Relaxed structures from a DFT study of Al (Fm-3m); in shear on (110) along [001]

They can include metastable forms, forms that only their symmetry keeps from distorting, and reference structures, such as a clean host or a free molecule. Many lattices were held, and may come from another functional.

The crystal (Al), relaxed in r2SCAN with its shear strain held at 1.4% and its other strains free:
{"group": "C2/m", "cell": {"a": 4.853, "b": 2.82, "c": 2.821, "beta": 124.73}, "sites": [["Al", "2a", 0, 0, 0]]}

The crystal (Al), relaxed in r2SCAN with its shear strain held at 3.5% and its other strains free:
{"group": "C2/m", "cell": {"a": 4.808, "b": 2.821, "c": 2.823, "beta": 123.92}, "sites": [["Al", "2a", 0, 0, 0]]}

The crystal (Al), relaxed in r2SCAN with its shear strain held at 7% and its other strains free:
{"group": "C2/m", "cell": {"a": 4.736, "b": 2.824, "c": 2.831, "beta": 122.61}, "sites": [["Al", "2a", 0, 0, 0]]}

The crystal (Al), relaxed in r2SCAN with its shear strain held at 10.5% and its other strains free:
{"group": "C2/m", "cell": {"a": 4.669, "b": 2.829, "c": 2.846, "beta": 121.36}, "sites": [["Al", "2a", 0, 0, 0]]}

The crystal (Al), relaxed in r2SCAN with its shear strain held at 14% and its other strains free:
{"group": "C2/m", "cell": {"a": 4.609, "b": 2.835, "c": 2.865, "beta": 120.09}, "sites": [["Al", "2a", 0, 0, 0]]}

The crystal (Al), relaxed in r2SCAN with its shear strain held at 17.5% and its other strains free:
{"group": "C2/m", "cell": {"a": 4.557, "b": 2.841, "c": 2.886, "beta": 118.77}, "sites": [["Al", "2a", 0, 0, 0]]}

The crystal (Al), relaxed in r2SCAN with its shear strain held at 21% and its other strains free:
{"group": "C2/m", "cell": {"a": 4.509, "b": 2.85, "c": 2.911, "beta": 117.47}, "sites": [["Al", "2a", 0, 0, 0]]}

The crystal (Al), relaxed in r2SCAN with its shear strain held at 24.5% and its other strains free:
{"group": "C2/m", "cell": {"a": 4.468, "b": 2.858, "c": 2.939, "beta": 116.15}, "sites": [["Al", "2a", 0, 0, 0]]}

The crystal (Al), relaxed in r2SCAN with its shear strain held at 28% and its other strains free:
{"group": "C2/m", "cell": {"a": 4.433, "b": 2.866, "c": 2.967, "beta": 114.73}, "sites": [["Al", "2a", 0, 0, 0]]}

The crystal (Al), relaxed in r2SCAN with its shear strain held at 35% and its other strains free:
{"group": "C2/m", "cell": {"a": 4.367, "b": 2.906, "c": 3.002, "beta": 111.29}, "sites": [["Al", "2a", 0, 0, 0]]}

The crystal (Al), relaxed in r2SCAN with its shear strain held at 31.5% and its other strains free:
{"group": "C2/m", "cell": {"a": 4.399, "b": 2.883, "c": 2.986, "beta": 113.1}, "sites": [["Al", "2a", 0, 0, 0]]}

The crystal (Al), relaxed in PBEsol with its shear strain held at 1.4% and its other strains free:
{"group": "C2/m", "cell": {"a": 4.887, "b": 2.84, "c": 2.84, "beta": 124.73}, "sites": [["Al", "2a", 0, 0, 0]]}

The crystal (Al), relaxed in PBEsol with its shear strain held at 3.5% and its other strains free:
{"group": "C2/m", "cell": {"a": 4.842, "b": 2.84, "c": 2.841, "beta": 123.9}, "sites": [["Al", "2a", 0, 0, 0]]}

The crystal (Al), relaxed in PBEsol with its shear strain held at 7% and its other strains free:
{"group": "C2/m", "cell": {"a": 4.769, "b": 2.842, "c": 2.848, "beta": 122.56}, "sites": [["Al", "2a", 0, 0, 0]]}

The crystal (Al), relaxed in PBEsol with its shear strain held at 10.5% and its other strains free:
{"group": "C2/m", "cell": {"a": 4.701, "b": 2.848, "c": 2.86, "beta": 121.25}, "sites": [["Al", "2a", 0, 0, 0]]}

The crystal (Al), relaxed in PBEsol with its shear strain held at 14% and its other strains free:
{"group": "C2/m", "cell": {"a": 4.641, "b": 2.854, "c": 2.876, "beta": 119.91}, "sites": [["Al", "2a", 0, 0, 0]]}

The crystal (Al), relaxed in PBEsol with its shear strain held at 17.5% and its other strains free:
{"group": "C2/m", "cell": {"a": 4.586, "b": 2.862, "c": 2.894, "beta": 118.56}, "sites": [["Al", "2a", 0, 0, 0]]}

The crystal (Al), relaxed in PBEsol with its shear strain held at 21% and its other strains free:
{"group": "C2/m", "cell": {"a": 4.533, "b": 2.874, "c": 2.916, "beta": 117.23}, "sites": [["Al", "2a", 0, 0, 0]]}

The crystal (Al), relaxed in PBEsol with its shear strain held at 24.5% and its other strains free:
{"group": "C2/m", "cell": {"a": 4.49, "b": 2.883, "c": 2.937, "beta": 115.75}, "sites": [["Al", "2a", 0, 0, 0]]}

The crystal (Al), relaxed in PBEsol with its shear strain held at 28% and its other strains free:
{"group": "C2/m", "cell": {"a": 4.452, "b": 2.896, "c": 2.954, "beta": 114.1}, "sites": [["Al", "2a", 0, 0, 0]]}

The crystal (Al), relaxed in PBEsol with its shear strain held at 35% and its other strains free:
{"group": "C2/m", "cell": {"a": 4.419, "b": 2.926, "c": 2.92, "beta": 108.52}, "sites": [["Al", "2a", 0, 0, 0]]}

The crystal (Al), relaxed in PBEsol with its shear strain held at 33.25% and its other strains free:
{"group": "C2/m", "cell": {"a": 4.404, "b": 2.93, "c": 2.946, "beta": 110.62}, "sites": [["Al", "2a", 0, 0, 0]]}

The crystal (Al), relaxed in PBEsol with its shear strain held at 31.5% and its other strains free:
{"group": "C2/m", "cell": {"a": 4.417, "b": 2.918, "c": 2.953, "beta": 111.93}, "sites": [["Al", "2a", 0, 0, 0]]}

The crystal (Al), relaxed in RPBE with its shear strain held at 1.4% and its other strains free:
{"group": "C2/m", "cell": {"a": 4.943, "b": 2.872, "c": 2.873, "beta": 124.73}, "sites": [["Al", "2a", 0, 0, 0]]}

The crystal (Al), relaxed in RPBE with its shear strain held at 3.5% and its other strains free:
{"group": "C2/m", "cell": {"a": 4.898, "b": 2.872, "c": 2.874, "beta": 123.9}, "sites": [["Al", "2a", 0, 0, 0]]}

The crystal (Al), relaxed in RPBE with its shear strain held at 7% and its other strains free:
{"group": "C2/m", "cell": {"a": 4.825, "b": 2.875, "c": 2.88, "beta": 122.54}, "sites": [["Al", "2a", 0, 0, 0]]}

The crystal (Al), relaxed in RPBE with its shear strain held at 10.5% and its other strains free:
{"group": "C2/m", "cell": {"a": 4.756, "b": 2.88, "c": 2.892, "beta": 121.23}, "sites": [["Al", "2a", 0, 0, 0]]}

The crystal (Al), relaxed in RPBE with its shear strain held at 14% and its other strains free:
{"group": "C2/m", "cell": {"a": 4.696, "b": 2.886, "c": 2.908, "beta": 119.88}, "sites": [["Al", "2a", 0, 0, 0]]}

The crystal (Al), relaxed in RPBE with its shear strain held at 17.5% and its other strains free:
{"group": "C2/m", "cell": {"a": 4.64, "b": 2.895, "c": 2.926, "beta": 118.52}, "sites": [["Al", "2a", 0, 0, 0]]}

The crystal (Al), relaxed in RPBE with its shear strain held at 21% and its other strains free:
{"group": "C2/m", "cell": {"a": 4.587, "b": 2.907, "c": 2.949, "beta": 117.19}, "sites": [["Al", "2a", 0, 0, 0]]}

The crystal (Al), relaxed in RPBE with its shear strain held at 24.5% and its other strains free:
{"group": "C2/m", "cell": {"a": 4.544, "b": 2.917, "c": 2.97, "beta": 115.71}, "sites": [["Al", "2a", 0, 0, 0]]}

The crystal (Al), relaxed in RPBE with its shear strain held at 28% and its other strains free:
{"group": "C2/m", "cell": {"a": 4.504, "b": 2.932, "c": 2.983, "beta": 113.99}, "sites": [["Al", "2a", 0, 0, 0]]}

The crystal (Al), relaxed in RPBE with its shear strain held at 31.5% and its other strains free:
{"group": "C2/m", "cell": {"a": 4.47, "b": 2.957, "c": 2.978, "beta": 111.71}, "sites": [["Al", "2a", 0, 0, 0]]}

The crystal (Al), relaxed in RPBE with its shear strain held at 35% and its other strains free:
{"group": "C2/m", "cell": {"a": 4.459, "b": 2.974, "c": 2.957, "beta": 108.7}, "sites": [["Al", "2a", 0, 0, 0]]}

The crystal (Al), relaxed in RPBE with its shear strain held at 29.61% and its other strains free:
{"group": "C2/m", "cell": {"a": 4.488, "b": 2.942, "c": 2.983, "beta": 113.0}, "sites": [["Al", "2a", 0, 0, 0]]}
